Relaxed structures from a DFT study of an adlayer of NO on Co/Si-terminated CoSi(100)

They can include metastable forms and reference structures, such as a clean host or a free molecule. Learned potentials proposed many of the starting structures, and made any amorphous part.

A slab (Co48NOSi48), relaxed in rev-vdW-DF2 with the first 48 atoms held:
98
Lattice="12.4992 0 0 -3.1248 9.3744 0 0 0 25" pbc="T T F"
Co 0 2.219 6
Co 6.25 2.219 6
Co 3.125 5.344 6
Co 9.374 5.344 6
Co 0 8.469 6
Co 6.25 8.469 6
Si 0.983 0 6.055
Si 7.232 0 6.055
Si 4.107 3.125 6.055
Si 10.357 3.125 6.055
Si 0.983 6.25 6.055
Si 7.232 6.25 6.055
Si 4.687 0.58 6.874
Si 10.937 0.58 6.874
Co 2.468 1.562 6.929
Co 8.718 1.562 6.929
Si 1.562 3.704 6.874
Si 7.812 3.704 6.874
Co -0.657 4.687 6.929
Co 5.593 4.687 6.929
Si -1.562 6.829 6.874
Si 4.687 6.829 6.874
Co 2.468 7.812 6.929
Co 8.718 7.812 6.929
Co 4.687 2.468 8.21
Co 10.937 2.468 8.21
Co 1.562 5.593 8.21
Co 7.812 5.593 8.21
Co -1.562 8.718 8.21
Co 4.687 8.718 8.21
Si 0.58 1.562 8.264
Si 6.829 1.562 8.264
Si 3.704 4.687 8.264
Si 9.954 4.687 8.264
Si 0.58 7.812 8.264
Si 6.829 7.812 8.264
Co 5.344 0 9.139
Co 11.594 0 9.139
Si 3.125 0.983 9.084
Si 9.374 0.983 9.084
Co 2.219 3.125 9.139
Co 8.469 3.125 9.139
Si 0 4.107 9.084
Si 6.25 4.107 9.084
Co -0.906 6.25 9.139
Co 5.344 6.25 9.139
Si 3.125 7.232 9.084
Si 9.374 7.232 9.084
Co 0.009 2.216 10.426
Co 6.261 2.212 10.424
Co 9.388 5.343 10.424
Co 3.14 5.356 10.434
Co 0.01 8.463 10.425
Co 6.264 8.46 10.422
Si 7.235 0.002 10.491
Si 4.109 3.126 10.487
Si 10.357 3.126 10.493
Si 7.237 6.249 10.494
Si 0.986 6.256 10.502
Si -2.145 9.37 10.492
Si 4.689 0.575 11.303
Si 10.939 0.569 11.303
Co 2.473 1.547 11.291
Co 8.736 1.535 11.304
Si 1.562 3.705 11.303
Si 7.82 3.694 11.299
Co -0.64 4.665 11.311
Co 5.612 4.652 11.312
Si -1.557 6.819 11.304
Si 4.715 6.818 11.292
Co 8.742 7.787 11.317
Co 2.464 7.832 11.365
Co 4.718 2.442 12.604
Co 10.974 2.491 12.608
Co 1.613 5.621 12.625
Co 7.857 5.608 12.608
Co -1.505 8.746 12.622
Co 4.73 8.726 12.602
Si 6.863 1.541 12.821
Si 0.592 1.56 12.831
Si 3.751 4.634 12.842
Si 0.607 7.793 12.838
Si 9.984 4.673 12.858
Si 6.86 7.795 12.85
Si 3.133 0.978 13.44
Co 2.197 3.088 13.416
Co 8.455 3.07 13.401
Co -0.915 6.207 13.408
Co 5.356 6.181 13.395
Si 3.263 7.108 13.436
Co 8.46 9.324 13.406
Si 9.465 0.946 13.473
Si 6.347 4.05 13.472
Si 0.086 4.079 13.478
Si 9.471 7.196 13.479
Co 2.267 9.293 13.643
N 2.279 9.338 15.288
O 5.394 0.031 16.45

A slab (Co48NOSi48), relaxed in rev-vdW-DF2 with the first 48 atoms held:
98
Lattice="12.4992 0 0 -3.1248 9.3744 0 0 0 25" pbc="T T F"
Co 0 2.219 6
Co 6.25 2.219 6
Co 3.125 5.344 6
Co 9.374 5.344 6
Co 0 8.469 6
Co 6.25 8.469 6
Si 0.983 0 6.055
Si 7.232 0 6.055
Si 4.107 3.125 6.055
Si 10.357 3.125 6.055
Si 0.983 6.25 6.055
Si 7.232 6.25 6.055
Si 4.687 0.58 6.874
Si 10.937 0.58 6.874
Co 2.468 1.562 6.929
Co 8.718 1.562 6.929
Si 1.562 3.704 6.874
Si 7.812 3.704 6.874
Co -0.657 4.687 6.929
Co 5.593 4.687 6.929
Si -1.562 6.829 6.874
Si 4.687 6.829 6.874
Co 2.468 7.812 6.929
Co 8.718 7.812 6.929
Co 4.687 2.468 8.21
Co 10.937 2.468 8.21
Co 1.562 5.593 8.21
Co 7.812 5.593 8.21
Co -1.562 8.718 8.21
Co 4.687 8.718 8.21
Si 0.58 1.562 8.264
Si 6.829 1.562 8.264
Si 3.704 4.687 8.264
Si 9.954 4.687 8.264
Si 0.58 7.812 8.264
Si 6.829 7.812 8.264
Co 5.344 0 9.139
Co 11.594 0 9.139
Si 3.125 0.983 9.084
Si 9.374 0.983 9.084
Co 2.219 3.125 9.139
Co 8.469 3.125 9.139
Si 0 4.107 9.084
Si 6.25 4.107 9.084
Co -0.906 6.25 9.139
Co 5.344 6.25 9.139
Si 3.125 7.232 9.084
Si 9.374 7.232 9.084
Co 0.015 2.219 10.426
Co 6.267 2.245 10.427
Co 3.141 5.347 10.406
Co 9.388 5.341 10.42
Co 0.007 8.456 10.425
Co 6.262 8.47 10.42
Si 7.234 0.008 10.481
Si 4.11 3.147 10.506
Si 10.363 3.128 10.492
Si 0.99 6.234 10.509
Si 7.22 6.241 10.505
Si -2.143 9.367 10.49
Si 4.683 0.57 11.289
Si 10.948 0.567 11.3
Co 2.48 1.536 11.301
Co 8.737 1.534 11.308
Si 1.587 3.699 11.307
Si 7.835 3.693 11.299
Co -0.623 4.662 11.315
Si -1.554 6.811 11.305
Si 4.679 6.84 11.297
Co 2.471 7.796 11.295
Co 8.731 7.774 11.311
Co 5.569 4.695 11.424
Co 4.737 2.456 12.592
Co 10.982 2.489 12.606
Co 7.851 5.582 12.607
Co -1.524 8.725 12.607
Co 4.733 8.761 12.596
Co 1.657 5.593 12.659
Si 0.601 1.531 12.823
Si 9.986 4.67 12.843
Si 0.607 7.786 12.839
Si 6.87 7.817 12.832
Si 6.863 1.537 12.85
Si 3.753 4.611 13.096
Co 2.187 3.033 13.412
Co 8.493 3.054 13.408
Co -0.909 6.191 13.413
Co 5.336 6.311 13.432
Si 3.179 7.255 13.441
Co 2.194 9.335 13.406
Co 8.471 9.315 13.407
Si 3.208 0.933 13.453
Si 9.483 0.935 13.466
Si 6.4 3.979 13.539
Si 0.094 4.065 13.474
Si 9.463 7.177 13.471
N 5.045 4.816 14.576
O 5.169 5.834 15.391

A slab (Co48N4O4Si48), relaxed in rev-vdW-DF2 with the first 48 atoms held:
104
Lattice="12.4992 0 0 -3.1248 9.3744 0 0 0 25" pbc="T T F"
Co 0 2.219 6
Co 6.25 2.219 6
Co 3.125 5.344 6
Co 9.374 5.344 6
Co 0 8.469 6
Co 6.25 8.469 6
Si 0.983 0 6.055
Si 7.232 0 6.055
Si 4.107 3.125 6.055
Si 10.357 3.125 6.055
Si 0.983 6.25 6.055
Si 7.232 6.25 6.055
Si 4.687 0.58 6.874
Si 10.937 0.58 6.874
Co 2.468 1.562 6.929
Co 8.718 1.562 6.929
Si 1.562 3.704 6.874
Si 7.812 3.704 6.874
Co -0.657 4.687 6.929
Co 5.593 4.687 6.929
Si -1.562 6.829 6.874
Si 4.687 6.829 6.874
Co 2.468 7.812 6.929
Co 8.718 7.812 6.929
Co 4.687 2.468 8.21
Co 10.937 2.468 8.21
Co 1.562 5.593 8.21
Co 7.812 5.593 8.21
Co -1.562 8.718 8.21
Co 4.687 8.718 8.21
Si 0.58 1.562 8.264
Si 6.829 1.562 8.264
Si 3.704 4.687 8.264
Si 9.954 4.687 8.264
Si 0.58 7.812 8.264
Si 6.829 7.812 8.264
Co 5.344 0 9.139
Co 11.594 0 9.139
Si 3.125 0.983 9.084
Si 9.374 0.983 9.084
Co 2.219 3.125 9.139
Co 8.469 3.125 9.139
Si 0 4.107 9.084
Si 6.25 4.107 9.084
Co -0.906 6.25 9.139
Co 5.344 6.25 9.139
Si 3.125 7.232 9.084
Si 9.374 7.232 9.084
Co 0.017 2.216 10.429
Co 6.266 2.216 10.429
Co 3.136 5.325 10.422
Co 9.386 5.325 10.422
Co 0.011 8.475 10.434
Co 6.26 8.475 10.434
Si 0.989 0.011 10.499
Si 7.239 0.011 10.499
Si 4.114 3.128 10.494
Si 10.364 3.128 10.494
Si 0.984 6.253 10.479
Si 7.234 6.253 10.479
Si 4.704 0.575 11.286
Si 10.953 0.575 11.286
Si 1.577 3.7 11.281
Si 7.827 3.7 11.281
Co -0.663 4.718 11.333
Co 5.586 4.718 11.334
Si -1.571 6.835 11.294
Si 4.679 6.835 11.294
Co 2.479 7.786 11.281
Co 8.728 7.786 11.281
Co 2.468 1.585 11.377
Co 8.717 1.585 11.377
Co 4.728 2.48 12.621
Co 10.978 2.48 12.621
Co 1.593 5.561 12.606
Co 7.843 5.561 12.606
Co -1.549 8.688 12.628
Co 4.7 8.688 12.628
Si 3.717 4.672 12.804
Si 9.967 4.672 12.804
Si 0.6 7.764 12.815
Si 6.85 7.764 12.815
Si 0.608 1.505 12.859
Si 6.858 1.504 12.858
Si 3.233 0.841 13.441
Si 9.483 0.841 13.441
Si 0.05 4.001 13.382
Si 6.299 4.001 13.382
Si 3.107 7.197 13.437
Si 9.357 7.197 13.437
Co 2.187 9.314 13.399
Co 8.437 9.314 13.399
Co 2.249 3.057 13.658
Co 8.498 3.057 13.658
Co -0.882 6.159 13.657
Co 5.368 6.159 13.657
N 2.302 3.082 15.304
N 8.55 3.083 15.304
N -0.844 6.25 15.301
N 5.404 6.252 15.3
O 2.297 3.15 16.467
O 8.544 3.151 16.468
O -0.834 6.349 16.461
O 5.414 6.351 16.461

A slab (Co48N4O4Si48), relaxed in rev-vdW-DF2 with the first 48 atoms held:
104
Lattice="12.4992 0 0 -3.1248 9.3744 0 0 0 25" pbc="T T F"
Co 0 2.219 6
Co 6.25 2.219 6
Co 3.125 5.344 6
Co 9.374 5.344 6
Co 0 8.469 6
Co 6.25 8.469 6
Si 0.983 0 6.055
Si 7.232 0 6.055
Si 4.107 3.125 6.055
Si 10.357 3.125 6.055
Si 0.983 6.25 6.055
Si 7.232 6.25 6.055
Si 4.687 0.58 6.874
Si 10.937 0.58 6.874
Co 2.468 1.562 6.929
Co 8.718 1.562 6.929
Si 1.562 3.704 6.874
Si 7.812 3.704 6.874
Co -0.657 4.687 6.929
Co 5.593 4.687 6.929
Si -1.562 6.829 6.874
Si 4.687 6.829 6.874
Co 2.468 7.812 6.929
Co 8.718 7.812 6.929
Co 4.687 2.468 8.21
Co 10.937 2.468 8.21
Co 1.562 5.593 8.21
Co 7.812 5.593 8.21
Co -1.562 8.718 8.21
Co 4.687 8.718 8.21
Si 0.58 1.562 8.264
Si 6.829 1.562 8.264
Si 3.704 4.687 8.264
Si 9.954 4.687 8.264
Si 0.58 7.812 8.264
Si 6.829 7.812 8.264
Co 5.344 0 9.139
Co 11.594 0 9.139
Si 3.125 0.983 9.084
Si 9.374 0.983 9.084
Co 2.219 3.125 9.139
Co 8.469 3.125 9.139
Si 0 4.107 9.084
Si 6.25 4.107 9.084
Co -0.906 6.25 9.139
Co 5.344 6.25 9.139
Si 3.125 7.232 9.084
Si 9.374 7.232 9.084
Co 0.017 2.215 10.429
Co 6.267 2.215 10.429
Co 3.136 5.325 10.422
Co 9.386 5.325 10.422
Co 0.012 8.475 10.435
Co 6.261 8.475 10.435
Si 0.99 0.01 10.499
Si 7.239 0.011 10.499
Si 4.115 3.128 10.494
Si 10.365 3.128 10.494
Si 0.985 6.253 10.479
Si 7.234 6.253 10.479
Si 4.705 0.574 11.287
Si 10.954 0.574 11.287
Si 1.578 3.7 11.281
Si 7.828 3.7 11.282
Co -0.662 4.718 11.334
Co 5.587 4.718 11.334
Si -1.57 6.834 11.294
Si 4.679 6.834 11.294
Co 2.48 7.786 11.281
Co 8.729 7.786 11.281
Co 2.469 1.584 11.378
Co 8.718 1.585 11.378
Co 4.729 2.479 12.621
Co 10.979 2.479 12.621
Co 1.594 5.56 12.606
Co 7.844 5.56 12.606
Co -1.548 8.687 12.628
Co 4.701 8.687 12.628
Si 3.718 4.67 12.804
Si 9.967 4.67 12.804
Si 0.601 7.763 12.814
Si 6.851 7.763 12.815
Si 0.609 1.504 12.858
Si 6.859 1.504 12.858
Si 3.235 0.839 13.441
Si 9.484 0.84 13.441
Si 0.051 4 13.383
Si 6.3 4 13.384
Si 3.107 7.196 13.437
Si 9.357 7.197 13.437
Co 2.188 9.313 13.399
Co 8.438 9.313 13.399
Co 2.249 3.054 13.658
Co 8.499 3.054 13.659
Co -0.882 6.158 13.656
Co 5.368 6.158 13.656
N 2.304 3.075 15.304
N 8.553 3.072 15.305
N -0.849 6.251 15.299
N 5.402 6.251 15.299
O 2.301 3.137 16.468
O 8.549 3.128 16.469
O -0.845 6.35 16.46
O 5.407 6.351 16.46

A slab (Co48N4O4Si48), relaxed in rev-vdW-DF2 with the first 48 atoms held:
104
Lattice="12.4992 0 0 -3.1248 9.3744 0 0 0 25" pbc="T T F"
Co 0 2.219 6
Co 6.25 2.219 6
Co 3.125 5.344 6
Co 9.374 5.344 6
Co 0 8.469 6
Co 6.25 8.469 6
Si 0.983 0 6.055
Si 7.232 0 6.055
Si 4.107 3.125 6.055
Si 10.357 3.125 6.055
Si 0.983 6.25 6.055
Si 7.232 6.25 6.055
Si 4.687 0.58 6.874
Si 10.937 0.58 6.874
Co 2.468 1.562 6.929
Co 8.718 1.562 6.929
Si 1.562 3.704 6.874
Si 7.812 3.704 6.874
Co -0.657 4.687 6.929
Co 5.593 4.687 6.929
Si -1.562 6.829 6.874
Si 4.687 6.829 6.874
Co 2.468 7.812 6.929
Co 8.718 7.812 6.929
Co 4.687 2.468 8.21
Co 10.937 2.468 8.21
Co 1.562 5.593 8.21
Co 7.812 5.593 8.21
Co -1.562 8.718 8.21
Co 4.687 8.718 8.21
Si 0.58 1.562 8.264
Si 6.829 1.562 8.264
Si 3.704 4.687 8.264
Si 9.954 4.687 8.264
Si 0.58 7.812 8.264
Si 6.829 7.812 8.264
Co 5.344 0 9.139
Co 11.594 0 9.139
Si 3.125 0.983 9.084
Si 9.374 0.983 9.084
Co 2.219 3.125 9.139
Co 8.469 3.125 9.139
Si 0 4.107 9.084
Si 6.25 4.107 9.084
Co -0.906 6.25 9.139
Co 5.344 6.25 9.139
Si 3.125 7.232 9.084
Si 9.374 7.232 9.084
Co 0.011 2.2 10.423
Co 6.261 2.2 10.422
Co 3.136 5.35 10.435
Co 9.386 5.35 10.435
Co 0.017 8.465 10.429
Co 6.267 8.465 10.429
Si 0.99 0.004 10.494
Si 7.239 0.004 10.494
Si 4.109 3.129 10.479
Si 10.359 3.129 10.479
Si 0.989 6.26 10.499
Si 7.239 6.26 10.499
Si 4.703 0.575 11.282
Si 10.952 0.575 11.282
Co 2.462 1.593 11.334
Co 8.711 1.593 11.334
Si 1.554 3.71 11.293
Si 7.804 3.71 11.293
Co -0.645 4.661 11.281
Co 5.604 4.661 11.281
Si -1.545 6.824 11.287
Si 4.704 6.824 11.287
Co 2.469 7.834 11.378
Co 8.718 7.834 11.377
Co 4.719 2.436 12.606
Co 10.968 2.436 12.606
Co 1.576 5.563 12.628
Co 7.826 5.563 12.627
Co -1.521 8.729 12.621
Co 4.729 8.729 12.621
Si 0.593 1.547 12.804
Si 6.842 1.546 12.804
Si 3.726 4.639 12.815
Si 9.976 4.639 12.815
Si 0.609 7.754 12.858
Si 6.858 7.754 12.857
Si 3.175 0.876 13.384
Si 9.424 0.876 13.384
Si -0.018 4.072 13.436
Si 6.232 4.072 13.436
Co -0.936 6.189 13.399
Co 5.313 6.189 13.399
Si 3.234 7.09 13.442
Si 9.484 7.09 13.442
Co 2.243 3.034 13.657
Co 8.492 3.034 13.657
Co 2.249 9.306 13.657
Co 8.499 9.306 13.657
N 2.275 3.133 15.3
N 8.523 3.134 15.299
N 2.309 9.334 15.303
N 8.56 9.334 15.302
O 5.438 0.032 16.466
O 11.693 0.032 16.465
O 2.278 3.243 16.459
O 8.526 3.244 16.459

A slab (Co48N4O4Si48), relaxed in rev-vdW-DF2 with the first 48 atoms held:
104
Lattice="12.4992 0 0 -3.1248 9.3744 0 0 0 25" pbc="T T F"
Co 0 2.219 6
Co 6.25 2.219 6
Co 3.125 5.344 6
Co 9.374 5.344 6
Co 0 8.469 6
Co 6.25 8.469 6
Si 0.983 0 6.055
Si 7.232 0 6.055
Si 4.107 3.125 6.055
Si 10.357 3.125 6.055
Si 0.983 6.25 6.055
Si 7.232 6.25 6.055
Si 4.687 0.58 6.874
Si 10.937 0.58 6.874
Co 2.468 1.562 6.929
Co 8.718 1.562 6.929
Si 1.562 3.704 6.874
Si 7.812 3.704 6.874
Co -0.657 4.687 6.929
Co 5.593 4.687 6.929
Si -1.562 6.829 6.874
Si 4.687 6.829 6.874
Co 2.468 7.812 6.929
Co 8.718 7.812 6.929
Co 4.687 2.468 8.21
Co 10.937 2.468 8.21
Co 1.562 5.593 8.21
Co 7.812 5.593 8.21
Co -1.562 8.718 8.21
Co 4.687 8.718 8.21
Si 0.58 1.562 8.264
Si 6.829 1.562 8.264
Si 3.704 4.687 8.264
Si 9.954 4.687 8.264
Si 0.58 7.812 8.264
Si 6.829 7.812 8.264
Co 5.344 0 9.139
Co 11.594 0 9.139
Si 3.125 0.983 9.084
Si 9.374 0.983 9.084
Co 2.219 3.125 9.139
Co 8.469 3.125 9.139
Si 0 4.107 9.084
Si 6.25 4.107 9.084
Co -0.906 6.25 9.139
Co 5.344 6.25 9.139
Si 3.125 7.232 9.084
Si 9.374 7.232 9.084
Co 0.011 2.225 10.435
Co 6.261 2.225 10.435
Co 3.142 5.34 10.429
Co 9.392 5.34 10.429
Co 0.011 8.45 10.422
Co 6.261 8.45 10.422
Si 0.984 0.004 10.479
Si 7.234 0.004 10.479
Si 4.114 3.135 10.499
Si 10.364 3.135 10.499
Si 0.99 6.253 10.494
Si 7.239 6.253 10.494
Si 4.679 0.584 11.294
Si 10.929 0.584 11.294
Co 2.479 1.536 11.281
Co 8.729 1.536 11.281
Si 1.579 3.699 11.286
Si 7.829 3.699 11.286
Si -1.547 6.824 11.282
Si 4.703 6.824 11.282
Co 2.462 7.842 11.334
Co 8.712 7.842 11.334
Co -0.656 4.709 11.377
Co 5.593 4.709 11.377
Co 4.701 2.437 12.628
Co 10.95 2.438 12.628
Co 1.604 5.604 12.622
Co 7.854 5.604 12.621
Co -1.531 8.685 12.607
Co 4.718 8.685 12.607
Si 0.601 1.513 12.815
Si 6.85 1.513 12.815
Si 0.592 7.795 12.805
Si 6.842 7.795 12.805
Si 3.733 4.628 12.858
Si 9.983 4.628 12.858
Si 3.107 0.947 13.436
Si 9.357 0.947 13.436
Co 2.188 3.063 13.399
Co 8.438 3.063 13.399
Si 0.11 3.964 13.441
Si 6.359 3.964 13.441
Si 3.175 7.125 13.383
Si 9.425 7.125 13.383
Co -0.876 6.178 13.659
Co 5.374 6.178 13.659
Co 2.241 9.282 13.657
Co 8.491 9.282 13.657
N -0.824 6.19 15.305
N 5.426 6.191 15.305
N 2.269 9.373 15.301
N 8.519 9.373 15.301
O 5.39 0.094 16.461
O 11.64 0.095 16.461
O -0.83 6.239 16.469
O 5.422 6.24 16.469

A slab (Co48N6O6Si48), relaxed in rev-vdW-DF2 with the first 48 atoms held:
108
Lattice="12.4992 0 0 -3.1248 9.3744 0 0 0 25" pbc="T T F"
Co 0 2.219 6
Co 6.25 2.219 6
Co 3.125 5.344 6
Co 9.374 5.344 6
Co 0 8.469 6
Co 6.25 8.469 6
Si 0.983 0 6.055
Si 7.232 0 6.055
Si 4.107 3.125 6.055
Si 10.357 3.125 6.055
Si 0.983 6.25 6.055
Si 7.232 6.25 6.055
Si 4.687 0.58 6.874
Si 10.937 0.58 6.874
Co 2.468 1.562 6.929
Co 8.718 1.562 6.929
Si 1.562 3.704 6.874
Si 7.812 3.704 6.874
Co -0.657 4.687 6.929
Co 5.593 4.687 6.929
Si -1.562 6.829 6.874
Si 4.687 6.829 6.874
Co 2.468 7.812 6.929
Co 8.718 7.812 6.929
Co 4.687 2.468 8.21
Co 10.937 2.468 8.21
Co 1.562 5.593 8.21
Co 7.812 5.593 8.21
Co -1.562 8.718 8.21
Co 4.687 8.718 8.21
Si 0.58 1.562 8.264
Si 6.829 1.562 8.264
Si 3.704 4.687 8.264
Si 9.954 4.687 8.264
Si 0.58 7.812 8.264
Si 6.829 7.812 8.264
Co 5.344 0 9.139
Co 11.594 0 9.139
Si 3.125 0.983 9.084
Si 9.374 0.983 9.084
Co 2.219 3.125 9.139
Co 8.469 3.125 9.139
Si 0 4.107 9.084
Si 6.25 4.107 9.084
Co -0.906 6.25 9.139
Co 5.344 6.25 9.139
Si 3.125 7.232 9.084
Si 9.374 7.232 9.084
Co 0.016 2.207 10.437
Co 6.266 2.207 10.437
Co 3.141 5.332 10.437
Co 9.39 5.332 10.437
Co 0.016 8.457 10.437
Co 6.266 8.457 10.437
Si 0.994 0.008 10.485
Si 7.243 0.008 10.485
Si 4.119 3.132 10.485
Si 10.368 3.132 10.485
Si 0.994 6.257 10.485
Si 7.243 6.257 10.485
Si 4.698 0.584 11.273
Si 10.947 0.584 11.273
Co 2.467 1.59 11.341
Co 8.717 1.59 11.341
Si 1.573 3.709 11.273
Si 7.822 3.709 11.273
Co -0.658 4.715 11.341
Co 5.592 4.715 11.341
Si -1.552 6.834 11.273
Si 4.697 6.834 11.273
Co 2.467 7.84 11.341
Co 8.717 7.84 11.341
Co 4.707 2.426 12.625
Co 10.956 2.426 12.625
Co 1.582 5.551 12.625
Co 7.832 5.551 12.625
Co -1.543 8.675 12.625
Co 4.707 8.675 12.625
Si 0.589 1.494 12.803
Si 6.839 1.494 12.803
Si 3.714 4.619 12.803
Si 9.964 4.619 12.803
Si 0.59 7.744 12.803
Si 6.839 7.744 12.803
Si 3.152 0.851 13.387
Si 9.402 0.851 13.387
Si 0.027 3.976 13.387
Si 6.277 3.976 13.387
Si 3.152 7.101 13.387
Si 9.402 7.101 13.387
Co 2.223 3.026 13.683
Co 8.472 3.026 13.683
Co -0.902 6.151 13.683
Co 5.348 6.152 13.683
Co 2.223 9.276 13.683
Co 8.473 9.276 13.682
N 2.259 3.088 15.329
N 8.512 3.091 15.329
N -0.862 6.217 15.329
N 5.39 6.219 15.329
N 2.263 9.341 15.329
N 8.512 9.343 15.329
O 5.362 0.055 16.491
O 11.61 0.058 16.491
O 2.227 3.173 16.492
O 8.484 3.178 16.491
O -0.889 6.305 16.491
O 5.365 6.311 16.491

A slab (Co48N6O6Si48), relaxed in rev-vdW-DF2 with the first 48 atoms held:
108
Lattice="12.4992 0 0 -3.1248 9.3744 0 0 0 25" pbc="T T F"
Co 0 2.219 6
Co 6.25 2.219 6
Co 3.125 5.344 6
Co 9.374 5.344 6
Co 0 8.469 6
Co 6.25 8.469 6
Si 0.983 0 6.055
Si 7.232 0 6.055
Si 4.107 3.125 6.055
Si 10.357 3.125 6.055
Si 0.983 6.25 6.055
Si 7.232 6.25 6.055
Si 4.687 0.58 6.874
Si 10.937 0.58 6.874
Co 2.468 1.562 6.929
Co 8.718 1.562 6.929
Si 1.562 3.704 6.874
Si 7.812 3.704 6.874
Co -0.657 4.687 6.929
Co 5.593 4.687 6.929
Si -1.562 6.829 6.874
Si 4.687 6.829 6.874
Co 2.468 7.812 6.929
Co 8.718 7.812 6.929
Co 4.687 2.468 8.21
Co 10.937 2.468 8.21
Co 1.562 5.593 8.21
Co 7.812 5.593 8.21
Co -1.562 8.718 8.21
Co 4.687 8.718 8.21
Si 0.58 1.562 8.264
Si 6.829 1.562 8.264
Si 3.704 4.687 8.264
Si 9.954 4.687 8.264
Si 0.58 7.812 8.264
Si 6.829 7.812 8.264
Co 5.344 0 9.139
Co 11.594 0 9.139
Si 3.125 0.983 9.084
Si 9.374 0.983 9.084
Co 2.219 3.125 9.139
Co 8.469 3.125 9.139
Si 0 4.107 9.084
Si 6.25 4.107 9.084
Co -0.906 6.25 9.139
Co 5.344 6.25 9.139
Si 3.125 7.232 9.084
Si 9.374 7.232 9.084
Co 0.016 2.208 10.437
Co 6.266 2.208 10.437
Co 3.141 5.332 10.437
Co 9.39 5.332 10.437
Co 0.016 8.457 10.437
Co 6.266 8.457 10.437
Si 0.994 0.008 10.485
Si 7.243 0.008 10.485
Si 4.119 3.132 10.485
Si 10.368 3.132 10.485
Si 0.994 6.257 10.485
Si 7.244 6.257 10.485
Si 4.698 0.584 11.273
Si 10.947 0.585 11.273
Co 2.467 1.59 11.341
Co 8.717 1.59 11.341
Si 1.573 3.709 11.273
Si 7.822 3.709 11.273
Co -0.658 4.715 11.341
Co 5.592 4.715 11.341
Si -1.552 6.834 11.273
Si 4.698 6.834 11.273
Co 2.467 7.84 11.341
Co 8.717 7.84 11.341
Co 4.707 2.426 12.625
Co 10.956 2.426 12.625
Co 1.582 5.551 12.625
Co 7.832 5.551 12.625
Co -1.543 8.675 12.625
Co 4.707 8.676 12.625
Si 0.59 1.495 12.802
Si 6.839 1.494 12.803
Si 3.715 4.619 12.802
Si 9.964 4.619 12.803
Si 0.589 7.744 12.803
Si 6.839 7.744 12.802
Si 3.152 0.852 13.388
Si 9.402 0.852 13.387
Si 0.028 3.976 13.387
Si 6.277 3.977 13.388
Si 3.152 7.101 13.387
Si 9.402 7.101 13.388
Co 2.224 3.028 13.682
Co 8.472 3.026 13.683
Co -0.902 6.151 13.683
Co 5.349 6.153 13.681
Co 2.223 9.276 13.683
Co 8.474 9.277 13.682
N 2.272 3.103 15.328
N 8.511 3.089 15.329
N -0.862 6.213 15.329
N 5.401 6.232 15.327
N 2.262 9.34 15.329
N 8.524 9.356 15.327
O 5.359 0.051 16.491
O 11.64 0.091 16.488
O 2.258 3.208 16.489
O 8.482 3.174 16.492
O -0.888 6.297 16.492
O 5.394 6.343 16.488

A slab (Co48N8O8Si48), relaxed in rev-vdW-DF2 with the first 48 atoms held:
112
Lattice="12.4992 0 0 -3.1248 9.3744 0 0 0 25" pbc="T T F"
Co 0 2.219 6
Co 6.25 2.219 6
Co 3.125 5.344 6
Co 9.374 5.344 6
Co 0 8.469 6
Co 6.25 8.469 6
Si 0.983 0 6.055
Si 7.232 0 6.055
Si 4.107 3.125 6.055
Si 10.357 3.125 6.055
Si 0.983 6.25 6.055
Si 7.232 6.25 6.055
Si 4.687 0.58 6.874
Si 10.937 0.58 6.874
Co 2.468 1.562 6.929
Co 8.718 1.562 6.929
Si 1.562 3.704 6.874
Si 7.812 3.704 6.874
Co -0.657 4.687 6.929
Co 5.593 4.687 6.929
Si -1.562 6.829 6.874
Si 4.687 6.829 6.874
Co 2.468 7.812 6.929
Co 8.718 7.812 6.929
Co 4.687 2.468 8.21
Co 10.937 2.468 8.21
Co 1.562 5.593 8.21
Co 7.812 5.593 8.21
Co -1.562 8.718 8.21
Co 4.687 8.718 8.21
Si 0.58 1.562 8.264
Si 6.829 1.562 8.264
Si 3.704 4.687 8.264
Si 9.954 4.687 8.264
Si 0.58 7.812 8.264
Si 6.829 7.812 8.264
Co 5.344 0 9.139
Co 11.594 0 9.139
Si 3.125 0.983 9.084
Si 9.374 0.983 9.084
Co 2.219 3.125 9.139
Co 8.469 3.125 9.139
Si 0 4.107 9.084
Si 6.25 4.107 9.084
Co -0.906 6.25 9.139
Co 5.344 6.25 9.139
Si 3.125 7.232 9.084
Si 9.374 7.232 9.084
Co 0.002 2.213 10.435
Co 3.14 5.332 10.416
Co 9.396 5.349 10.423
Co 0.027 8.471 10.437
Co 6.269 8.48 10.42
Si 0.994 0.022 10.486
Si 7.227 0.019 10.5
Co 6.272 2.208 10.455
Si 4.118 3.115 10.481
Si 10.354 3.128 10.501
Si 0.993 6.261 10.47
Si 7.248 6.278 10.465
Si 4.699 6.81 11.229
Si 4.704 0.555 11.328
Si 10.934 0.597 11.287
Si 1.562 3.7 11.264
Si 7.836 3.743 11.279
Co -0.669 4.726 11.325
Co 5.593 4.71 11.325
Si -1.552 6.86 11.27
Co 8.721 7.861 11.33
Co 2.448 1.593 11.363
Co 8.71 1.578 11.428
Co 2.439 7.805 11.406
Co 4.708 8.606 12.537
Co 4.678 2.396 12.624
Co 1.576 5.525 12.57
Co 7.839 5.644 12.586
Co -1.544 8.716 12.625
Co 10.945 2.437 12.652
Si 0.567 1.529 12.818
Si 6.837 1.738 12.836
Si 3.727 4.592 12.777
Si 9.983 4.718 12.764
Si 0.574 7.782 12.793
Si 6.84 7.797 12.777
Si 0.004 4.015 13.386
Si 6.262 4.053 13.421
Si 3.226 6.919 13.397
Si 9.406 7.159 13.395
Si 9.408 0.871 13.548
Si 3.064 0.95 13.53
Co 8.485 3.264 13.602
Co 2.195 3.103 13.681
Co -0.896 6.196 13.687
Co 5.385 6.161 13.686
Co 8.45 9.322 13.72
N 7.101 0.359 13.933
Co 2.087 9.175 14.073
O 8.27 0.525 14.844
N 2.479 7.647 14.942
N 3.85 0.333 15.102
N 8.711 3.418 15.233
N 2.277 3.237 15.323
N -0.879 6.21 15.34
N 5.504 6.406 15.311
N 11.628 0 15.369
O 2.165 7.185 16.017
O 3.492 0.044 16.225
O 8.892 3.755 16.332
O 5.502 6.645 16.447
O 11.549 0.09 16.525
O 2.307 3.402 16.472
O -0.969 6.213 16.497
